Relaxed point defects in BeCdSi2P4 (I-4)

Each is one defect in a periodic cell, named by the atoms that it adds and removes. Nearby atoms may have rearranged, and its site needn't be the most stable one. Unless it was free, the lattice is the bulk crystal's, which may come from another functional.

Ni in place of one Cd atom (Be6Cd5NiP24Si12, atomic moments summing to 1.5 μB), loosely relaxed in r2SCAN:
48
Lattice="2.6878 -8.0634 -5.2333 2.6878 8.0634 -5.2333 8.0634 -2.6878 5.2333" pbc="T T T"
Be 5.39 0.023 -10.416
Cd 5.373 -2.689 -7.861
P 6.684 1.386 -6.601
P 4.063 3.972 -6.604
P 6.831 -4.115 -6.412
P 3.892 -1.291 -6.406
P 9.256 -1.222 -6.413
Si 5.352 0.03 -5.282
Be 2.737 2.686 -5.288
Si 5.357 -5.378 -5.204
Be 2.68 -2.725 -5.175
Be 8.061 -2.68 -5.232
P 9.529 -3.893 -4.056
P 6.603 -1.462 -4.078
P 9.479 1.481 -4.073
P 4.138 6.822 -4.059
P 6.637 -6.841 -4.035
P 4.109 1.47 -4.039
P 6.617 3.899 -4.028
P 4.068 -3.991 -3.88
P 12.059 -1.4 -3.881
Ni 2.691 -5.382 -2.746
Si 5.351 -8.027 -2.636
Cd 8.08 -5.361 -2.616
Si 5.371 -2.663 -2.615
Si 10.754 -2.707 -2.587
Cd 2.683 -0.004 -2.612
Cd 8.058 -0.014 -2.641
Si 5.355 2.686 -2.609
Cd 8.062 5.366 -2.597
P 9.552 -6.807 -1.197
P 6.59 -3.923 -1.207
P 4.177 -1.418 -1.189
P 9.532 -1.436 -1.201
P 1.215 1.429 -1.184
P 6.594 1.433 -1.21
P 9.586 3.912 -1.182
Be 5.319 -5.369 -0.064
Si 2.702 -2.718 -0.055
Si 8.082 -8.054 0.024
Si 8.058 -2.681 -0.002
Be 5.392 0.009 0.011
Si 8.073 2.681 -0.016
P 9.305 -4.157 1.195
P 6.817 -1.217 1.213
P 9.331 1.206 1.168
Si 8.099 -5.421 2.594
Si 8.087 -0.001 2.621

Ni in place of one Cd atom (Be6Cd5NiP24Si12, charge +2, atomic moments summing to 1.5 μB), relaxed in r2SCAN:
48
Lattice="2.6878 -8.0634 -5.2333 2.6878 8.0634 -5.2333 8.0634 -2.6878 5.2333" pbc="T T T"
Cd 5.382 -2.685 -7.844
Ni 5.383 2.679 -7.806
P 6.735 1.331 -6.569
P 4.004 4.019 -6.59
P 6.832 -4.125 -6.388
P 3.885 -1.287 -6.398
P 9.255 -1.229 -6.393
Si 5.337 0.014 -5.261
Be 2.726 2.672 -5.281
Be 2.73 -8.042 -5.21
Si 5.347 -5.404 -5.222
Be 8.052 -2.679 -5.231
P 9.568 -3.853 -4.068
P 6.572 -1.496 -4.061
P 9.458 1.455 -4.071
P 4.129 6.816 -4.057
P 6.655 -6.825 -4.035
P 4.098 1.465 -4.031
P 6.62 3.906 -4.015
P 3.973 -4.062 -3.885
P 12.145 -1.324 -3.886
Si 5.385 -8.054 -2.671
Cd 8.098 -5.314 -2.642
Si 5.319 -2.707 -2.623
Si 10.802 -2.666 -2.603
Cd 2.686 -0.026 -2.618
Cd 8.038 -0.03 -2.631
Si 5.352 2.684 -2.616
Cd 8.068 5.375 -2.595
P 9.564 -6.806 -1.226
P 6.574 -3.936 -1.198
P 4.177 -1.429 -1.17
P 9.546 -1.434 -1.199
P 1.199 1.428 -1.201
P 6.587 1.442 -1.194
P 9.595 3.927 -1.177
Si 8.092 -8.031 -0.005
Be 5.323 -5.354 -0.046
Be 10.715 -5.412 0.02
Si 2.706 -2.72 -0.043
Si 8.057 -2.68 -0.02
Be 5.4 0.011 0
Si 8.09 2.688 -0.025
P 9.311 -4.156 1.177
P 6.806 -1.225 1.196
P 9.358 1.223 1.163
Si 8.062 -5.391 2.549
Si 8.094 -0.002 2.566

Ni in place of one Cd atom (Be6Cd5NiP24Si12, charge -1, atomic moments summing to 0.8 μB), loosely relaxed in r2SCAN:
48
Lattice="2.6878 -8.0634 -5.2333 2.6878 8.0634 -5.2333 8.0634 -2.6878 5.2333" pbc="T T T"
Be 5.371 0.034 -10.415
Cd 5.376 -2.675 -7.859
P 6.672 1.421 -6.618
P 4.036 3.969 -6.548
P 6.836 -4.115 -6.419
P 3.895 -1.268 -6.41
P 9.262 -1.206 -6.414
Si 5.369 0.054 -5.294
Be 2.728 2.7 -5.263
Be 8 2.68 -5.296
Si 5.359 5.339 -5.279
Si 5.336 -5.361 -5.212
Be 2.701 -2.736 -5.177
Be 8.058 -2.665 -5.236
P 9.535 -3.868 -4.055
P 6.583 -1.468 -4.074
P 9.483 1.467 -4.064
P 4.135 6.843 -4.055
P 6.62 -6.836 -4.045
P 4.111 1.469 -4.028
P 6.615 3.9 -4.033
P 4.027 -4.053 -3.886
P 12.131 -1.365 -3.895
Ni 2.65 -5.332 -2.673
Si 5.337 -8.007 -2.618
Cd 8.08 -5.358 -2.638
Si 5.337 -2.707 -2.639
Si 10.794 -2.66 -2.612
Cd 2.681 -0.017 -2.615
Cd 8.052 -0.027 -2.638
Si 10.78 2.625 -2.612
Si 5.36 2.691 -2.608
Cd 8.051 5.367 -2.594
P 9.546 -6.801 -1.205
P 6.582 -3.937 -1.215
P 4.165 -1.446 -1.196
P 9.54 -1.438 -1.194
P 1.209 1.429 -1.201
P 6.589 1.432 -1.204
P 9.573 3.914 -1.187
Si 8.108 -8.069 0.039
Si 8.059 -2.698 -0.01
Be 5.372 -0.003 0.007
Si 8.066 2.691 -0.011
P 9.301 -4.179 1.197
P 6.816 -1.225 1.204
P 9.318 1.218 1.181
Si 8.074 0.002 2.618

Ni in place of one Cd atom (Be6Cd5NiP24Si12, charge +1, atomic moments summing to 2.1 μB), relaxed in r2SCAN:
48
Lattice="2.6878 -8.0634 -5.2333 2.6878 8.0634 -5.2333 8.0634 -2.6878 5.2333" pbc="T T T"
Cd 5.379 -2.688 -7.852
Ni 5.381 2.68 -7.815
P 6.735 1.326 -6.574
P 4.004 4.026 -6.589
P 6.826 -4.119 -6.398
P 3.893 -1.291 -6.404
P 9.263 -1.227 -6.4
Si 5.338 0.01 -5.259
Be 2.721 2.675 -5.274
Be 2.725 -8.034 -5.2
Si 5.347 -5.402 -5.221
Be 8.057 -2.681 -5.227
P 9.57 -3.851 -4.064
P 6.57 -1.502 -4.062
P 9.462 1.46 -4.073
P 4.135 6.819 -4.059
P 6.65 -6.833 -4.044
P 4.111 1.472 -4.036
P 6.613 3.898 -4.022
P 3.992 -4.051 -3.891
P 12.13 -1.336 -3.889
Si 5.385 -8.052 -2.661
Cd 8.095 -5.326 -2.647
Si 5.325 -2.705 -2.601
Si 10.794 -2.67 -2.58
Cd 2.684 -0.022 -2.631
Cd 8.038 -0.031 -2.637
Si 5.352 2.685 -2.6
Cd 8.065 5.372 -2.606
P 9.556 -6.799 -1.233
P 6.588 -3.937 -1.21
P 4.167 -1.422 -1.187
P 9.536 -1.43 -1.204
P 1.215 1.421 -1.21
P 6.596 1.439 -1.205
P 9.588 3.928 -1.178
Si 8.095 -8.029 0
Be 5.33 -5.355 -0.047
Be 10.721 -5.418 0.032
Si 2.707 -2.714 -0.041
Si 8.055 -2.678 -0.014
Be 5.398 0.009 0
Si 8.083 2.687 -0.019
P 9.302 -4.161 1.172
P 6.813 -1.217 1.199
P 9.344 1.218 1.167
Si 8.063 -5.391 2.563
Si 8.092 -0.003 2.595

Ni in place of one Cd atom (Be16Cd15NiP64Si32, charge -2), relaxed in r2SCAN:
128
Lattice="0 -10.7512 -10.4666 -10.7512 0 -10.4666 10.7512 0 -10.4666" pbc="T T T"
Si 2.625 -10.682 -28.765
Ni -0.004 -8.068 -28.78
P 1.308 -9.326 -27.548
Si 0.034 -10.686 -26.236
Be 2.621 -8.091 -26.238
P -1.251 -9.277 -24.981
P 4.095 -9.28 -24.994
P 1.244 -6.856 -24.985
Si -0.001 -8.066 -23.569
Si 5.363 -8.084 -23.56
Cd -2.678 -10.744 -23.544
Cd 2.667 -5.387 -23.544
P -4.169 -9.309 -22.128
P 1.209 -9.313 -22.133
P 6.594 -9.297 -22.113
P -1.215 -6.822 -22.136
P 4.162 -6.823 -22.133
P 1.206 -3.927 -22.13
Be -5.393 -10.745 -20.928
Be 10.729 -10.687 -20.871
Si -2.692 -8.064 -20.932
Si 2.686 -8.069 -20.934
Si 8.132 -8.104 -20.863
Be -0.004 -5.375 -20.943
Be 5.387 -5.391 -20.928
Si 2.68 -2.681 -20.918
P -6.842 -9.531 -19.745
P -1.441 -9.542 -19.735
P 3.943 -9.538 -19.738
P -3.949 -6.597 -19.734
P 1.434 -6.592 -19.738
P 6.834 -6.602 -19.741
P -1.441 -4.159 -19.74
P 3.945 -4.16 -19.729
P 1.432 -1.202 -19.733
P 9.49 -9.384 -19.557
Si 8.129 -10.701 -18.342
Cd -5.403 -8.072 -18.309
Cd -0.004 -8.066 -18.306
Cd 5.391 -8.063 -18.308
Si -2.694 -5.376 -18.325
Si 2.687 -5.376 -18.32
Si 8.124 -5.449 -18.3
Cd -0.009 -2.675 -18.301
Cd 5.37 -2.69 -18.263
P 9.439 -6.809 -17.084
P -3.909 -9.51 -16.898
P 1.474 -9.514 -16.9
P 6.867 -9.51 -16.901
P -6.874 -6.624 -16.902
P -1.484 -6.623 -16.898
P 3.904 -6.621 -16.899
P 6.885 -4.166 -16.904
P -3.911 -4.132 -16.903
P 1.472 -4.13 -16.898
P -1.477 -1.227 -16.887
P 3.858 -1.217 -16.897
Be 8.13 -8.044 -15.773
Si 10.714 -5.446 -15.775
Si 5.384 -10.747 -15.71
Be -2.696 -8.07 -15.702
Be 2.69 -8.065 -15.709
Si -5.395 -5.386 -15.707
Si -0.002 -5.378 -15.698
Si 5.393 -5.378 -15.7
Be -2.684 -2.682 -15.715
Be 2.681 -2.678 -15.698
Be 8.068 -2.707 -15.705
Si 5.356 -0.004 -15.699
P -1.256 -9.284 -14.499
P 4.128 -9.278 -14.506
P -4.135 -6.852 -14.502
P 1.251 -6.852 -14.503
P 6.649 -6.858 -14.528
P -6.632 -3.907 -14.497
P -1.254 -3.906 -14.503
P 4.124 -3.908 -14.511
P 9.506 -3.926 -14.525
P -4.125 -1.473 -14.504
P 1.238 -1.461 -14.522
P 6.624 -1.48 -14.517
Cd 2.677 -10.737 -13.067
Si -0.004 -8.064 -13.077
Si 5.379 -8.051 -13.091
Cd -2.684 -5.39 -13.066
Cd 2.693 -5.378 -13.066
Cd 8.06 -5.371 -13.082
Si -5.376 -2.688 -13.085
Si 0.013 -2.695 -13.088
Si 5.373 -2.689 -13.093
Si 10.731 -2.693 -13.092
Cd 2.682 -0.012 -13.081
Cd 8.048 -0.005 -13.067
P 1.201 -9.307 -11.651
P -1.207 -6.82 -11.651
P 4.15 -6.831 -11.651
P -4.167 -3.941 -11.662
P 6.578 -3.937 -11.662
P -6.594 -1.443 -11.663
P -1.209 -1.449 -11.666
P 4.163 -1.448 -11.662
P 1.207 -3.953 -11.643
P 9.544 -1.43 -11.647
Be 5.359 -5.385 -10.48
Si -2.684 -2.702 -10.46
Si 2.688 -2.704 -10.465
Si 8.058 -2.679 -10.474
Be 0.001 -0.007 -10.472
Be 5.388 0.001 -10.481
Si 2.616 -8.026 -10.397
Be 0.024 -5.436 -10.409
P -1.437 -4.177 -9.267
P 3.906 -4.198 -9.27
P -3.95 -1.228 -9.267
P 1.434 -1.224 -9.267
P 6.841 -1.188 -9.271
P 1.256 -6.751 -9.091
Si 2.617 -5.436 -7.878
Cd 5.37 -2.691 -7.875
Si -2.7 -0.006 -7.855
Si 2.691 -0.006 -7.859
Cd 0.001 -2.709 -7.834
P 1.473 -4.155 -6.428
P 3.901 -1.254 -6.435
P -1.48 -1.249 -6.435
Be 2.678 -2.706 -5.247
Si -0.006 -0.007 -5.228
P 1.25 -1.479 -4.035

Ni in place of one Cd atom (Be6Cd5NiP24Si12, charge +2), relaxed in HSE06:
48
Lattice="2.6878 -8.0634 -5.2333 2.6878 8.0634 -5.2333 8.0634 -2.6878 5.2333" pbc="T T T"
Cd 5.383 -2.692 -7.831
P 6.712 1.371 -6.663
P 4.014 3.99 -6.656
P 6.839 -4.116 -6.374
P 3.881 -1.323 -6.36
P 9.249 -1.212 -6.36
Si 5.334 0.043 -5.296
Be 2.741 2.679 -5.297
Be 2.749 -8.031 -5.162
Si 5.372 -5.382 -5.17
Be 8.056 -2.674 -5.216
Be 2.654 -2.727 -5.141
P 6.627 -1.422 -4.083
P 9.441 1.498 -4.092
P 4.141 6.793 -4.069
P 6.682 -6.825 -4.023
P 9.53 -3.884 -4.049
P 4.108 1.486 -4.043
P 6.626 3.906 -4.024
P 4.078 -3.992 -3.761
P 12.071 -1.382 -3.73
Si 5.402 -8.065 -2.698
Ni 2.703 -5.365 -2.714
Cd 8.098 -5.342 -2.581
Si 5.406 -2.605 -2.604
Cd 2.696 0.019 -2.588
Cd 8.068 0.004 -2.614
Si 5.357 2.693 -2.606
Cd 8.07 5.372 -2.578
Si 10.729 -2.737 -2.543
P 9.583 -6.809 -1.158
P 6.6 -3.894 -1.185
P 4.202 -1.385 -1.16
P 9.535 -1.429 -1.175
P 6.597 1.45 -1.191
P 1.21 1.451 -1.14
P 9.613 3.923 -1.13
Be 5.311 -5.318 -0.093
Si 2.735 -2.727 -0.087
Si 8.06 -2.653 0.023
Be 5.426 0.029 0.022
Si 8.083 2.68 0.001
Si 8.094 -8.026 0.053
P 9.321 -4.125 1.207
P 6.81 -1.201 1.241
P 9.365 1.211 1.171
Si 8.057 -5.371 2.536
Si 8.108 0.009 2.618

Ni in place of one Cd atom (Be6Cd5NiP24Si12, charge +1, atomic moments summing to 2.2 μB), relaxed in HSE06:
48
Lattice="2.6878 -8.0634 -5.2333 2.6878 8.0634 -5.2333 8.0634 -2.6878 5.2333" pbc="T T T"
Cd 5.379 -2.689 -7.848
Ni 5.383 2.676 -7.763
P 3.955 4.068 -6.562
P 6.794 1.278 -6.542
P 6.833 -4.125 -6.398
P 3.885 -1.284 -6.407
P 9.268 -1.234 -6.389
Si 5.353 -0.003 -5.264
Be 2.712 2.678 -5.268
Be 2.722 -8.025 -5.198
Si 5.344 -5.392 -5.216
Be 8.057 -2.687 -5.226
P 6.652 -6.838 -4.054
P 9.557 -3.859 -4.061
P 6.578 -1.506 -4.062
P 4.117 1.471 -4.054
P 9.463 1.465 -4.071
P 4.13 6.826 -4.063
P 6.611 3.9 -4.038
P 3.991 -4.047 -3.901
P 12.127 -1.339 -3.894
Si 5.402 -8.07 -2.672
Cd 8.089 -5.334 -2.645
Si 5.322 -2.716 -2.62
Si 10.797 -2.664 -2.601
Cd 2.684 -0.018 -2.632
Cd 8.037 -0.031 -2.638
Si 5.354 2.686 -2.61
Cd 8.065 5.37 -2.613
P 9.556 -6.802 -1.218
P 6.58 -3.938 -1.208
P 4.174 -1.427 -1.189
P 9.545 -1.429 -1.205
P 1.208 1.429 -1.203
P 6.593 1.441 -1.205
P 9.586 3.943 -1.171
Si 8.101 -8.037 0.012
Be 5.34 -5.355 -0.039
Be 10.726 -5.414 0.03
Si 2.696 -2.706 -0.047
Si 8.058 -2.678 -0.026
Be 5.399 0.008 -0.006
Si 8.079 2.69 -0.021
P 9.304 -4.16 1.166
P 6.812 -1.216 1.191
P 9.338 1.217 1.167
Si 8.05 -5.372 2.556
Si 8.084 0 2.593

Ni in place of one Cd atom (Be6Cd5NiP24Si12, atomic moments summing to 1.6 μB), loosely relaxed in HSE06:
48
Lattice="2.6878 -8.0634 -5.2333 2.6878 8.0634 -5.2333 8.0634 -2.6878 5.2333" pbc="T T T"
Be 5.388 0.014 -10.425
Cd 5.373 -2.69 -7.862
P 6.719 1.356 -6.577
P 4.026 3.998 -6.573
P 6.844 -4.118 -6.416
P 3.887 -1.283 -6.412
P 9.258 -1.226 -6.417
Si 5.359 0.026 -5.282
Be 2.729 2.688 -5.271
Si 5.366 -5.368 -5.208
Be 2.684 -2.712 -5.183
Be 8.061 -2.676 -5.234
Si 10.762 0.001 -5.212
P 9.513 -3.896 -4.054
P 6.611 -1.458 -4.077
P 9.483 1.482 -4.072
P 4.138 6.826 -4.065
P 6.632 -6.846 -4.041
P 4.117 1.471 -4.044
P 6.618 3.896 -4.043
P 4.095 -3.955 -3.923
P 12.029 -1.433 -3.924
Ni 2.689 -5.383 -2.748
Si 5.353 -8.038 -2.632
Cd 8.074 -5.371 -2.614
Si 5.381 -2.661 -2.614
Si 10.745 -2.706 -2.591
Cd 2.683 -0.004 -2.611
Cd 8.062 -0.008 -2.635
Si 5.365 2.686 -2.612
Cd 8.059 5.364 -2.599
P 9.554 -6.81 -1.184
P 6.588 -3.925 -1.204
P 4.182 -1.42 -1.187
P 9.538 -1.435 -1.193
P 1.213 1.436 -1.177
P 6.589 1.432 -1.2
P 9.579 3.919 -1.185
Be 5.331 -5.372 -0.053
Si 2.697 -2.717 -0.054
Si 8.06 -2.684 -0.001
Be 5.39 0.007 0.017
Si 8.071 2.685 -0.014
P 9.305 -4.162 1.197
P 6.817 -1.217 1.211
P 9.323 1.205 1.171
Si 8.089 -5.416 2.604
Si 8.081 0.001 2.625

Ni in place of one Cd atom (Be6Cd5NiP24Si12, charge -1, atomic moments summing to 0.9 μB), loosely relaxed in HSE06:
48
Lattice="2.6878 -8.0634 -5.2333 2.6878 8.0634 -5.2333 8.0634 -2.6878 5.2333" pbc="T T T"
Be 5.367 0.029 -10.422
Cd 5.375 -2.678 -7.858
Si 8.023 0.046 -7.838
P 6.708 1.385 -6.579
P 4.012 4.002 -6.53
P 6.846 -4.12 -6.416
P 3.889 -1.262 -6.413
P 9.261 -1.212 -6.414
Si 5.382 0.039 -5.294
Be 2.727 2.704 -5.26
Be 8.014 2.672 -5.282
Si 5.353 5.347 -5.276
Si 5.343 -5.358 -5.213
Be 2.702 -2.726 -5.185
Be 8.061 -2.667 -5.234
Si 10.785 -0.014 -5.196
P 6.591 -1.472 -4.07
P 9.492 1.471 -4.059
P 4.134 6.85 -4.056
P 6.613 -6.846 -4.047
P 9.525 -3.872 -4.048
P 4.122 1.469 -4.043
P 6.613 3.897 -4.045
P 4.049 -4.015 -3.924
P 12.103 -1.386 -3.929
Ni 2.656 -5.333 -2.682
Cd 8.073 -5.366 -2.634
Si 5.342 -2.703 -2.639
Si 10.79 -2.66 -2.616
Cd 2.682 -0.012 -2.621
Cd 8.054 -0.021 -2.637
Si 10.777 2.632 -2.601
Si 5.364 2.689 -2.612
Cd 8.045 5.37 -2.6
P 9.545 -6.806 -1.194
P 6.576 -3.936 -1.211
P 4.167 -1.444 -1.193
P 9.545 -1.436 -1.192
P 1.207 1.432 -1.194
P 6.584 1.431 -1.198
P 9.564 3.924 -1.193
Si 8.061 -2.699 -0.011
Be 5.37 -0.003 0.012
Si 8.064 2.694 -0.011
P 9.3 -4.182 1.196
P 6.818 -1.222 1.2
P 9.315 1.214 1.177
Si 8.071 0.005 2.621
